Relaxed point defects in CuAu2Ti3 (Pmma)

Each is one defect in a periodic cell, named by the atoms that it adds and removes. Nearby atoms may have rearranged, and its site needn't be the most stable one. Unless it was free, the lattice is the bulk crystal's, which may come from another functional.

One Cu vacancy (Au24Cu11Ti36, net moment 0.5 μB), relaxed in r2SCAN:
71
Lattice="4.55 -8.6967 0 4.55 0 -9.7105 13.6501 0 0" pbc="T T T"
Cu 7.987 -4.348 -8.872
Cu 12.491 -4.349 -8.899
Cu 17.061 -4.348 -8.918
Au 7.96 -7.176 -8.835
Au 12.519 -7.176 -8.841
Au 17.061 -7.164 -8.838
Au 7.959 -1.521 -8.835
Au 12.519 -1.521 -8.842
Au 17.061 -1.532 -8.837
Ti 14.794 -8.689 -8.189
Ti 10.242 -5.733 -8.197
Ti 14.774 -5.702 -8.183
Ti 19.349 -5.714 -8.177
Ti 5.698 -2.992 -8.175
Ti 10.241 -2.962 -8.196
Ti 14.775 -2.986 -8.185
Ti 5.683 -0.003 -8.183
Ti 14.788 -0.004 -8.184
Ti 12.514 -8.694 -6.411
Ti 12.472 -5.717 -6.351
Ti 17.064 -5.708 -6.378
Ti 12.47 -2.985 -6.353
Ti 17.065 -2.988 -6.377
Ti 3.4 0 -6.401
Ti 12.526 -0.002 -6.404
Ti 8.007 -5.711 -6.348
Ti 8.006 -2.981 -6.347
Au 10.236 -7.238 -5.727
Au 14.783 -7.161 -5.736
Au 19.347 -7.162 -5.732
Cu 14.782 -4.356 -5.654
Au 5.696 -1.533 -5.734
Au 10.24 -1.456 -5.729
Au 14.78 -1.539 -5.733
Cu 5.695 -4.341 -5.649
Cu 17.064 -4.349 -4.061
Au 7.963 -7.168 -3.977
Au 12.513 -7.173 -3.982
Au 17.063 -7.206 -3.993
Cu 7.859 -4.348 -3.986
Cu 12.617 -4.347 -3.987
Au 3.415 -1.492 -3.992
Au 7.963 -1.518 -3.98
Au 12.51 -1.531 -3.98
Ti 10.237 -5.672 -3.424
Ti 10.232 -3.021 -3.424
Ti 10.239 -8.692 -3.304
Ti 5.65 -5.722 -3.328
Ti 14.825 -5.726 -3.328
Ti 5.655 -2.97 -3.329
Ti 14.827 -2.976 -3.327
Ti 10.237 0.001 -3.304
Ti 14.787 -0.004 -3.315
Ti 12.513 -8.694 -1.531
Ti 17.069 -8.691 -1.533
Ti 7.982 -5.71 -1.534
Ti 12.496 -5.716 -1.538
Ti 17.063 -5.707 -1.515
Ti 3.412 -2.992 -1.516
Ti 7.983 -2.981 -1.533
Ti 12.495 -2.984 -1.538
Ti 3.408 -0.009 -1.533
Au 5.695 -7.174 -0.873
Au 10.238 -7.158 -0.885
Au 14.782 -7.171 -0.87
Au 5.692 -1.523 -0.873
Au 10.242 -1.533 -0.885
Au 14.78 -1.532 -0.87
Cu 14.778 -4.351 -0.789
Cu 5.699 -4.349 -0.795
Cu 10.237 -4.346 -0.809
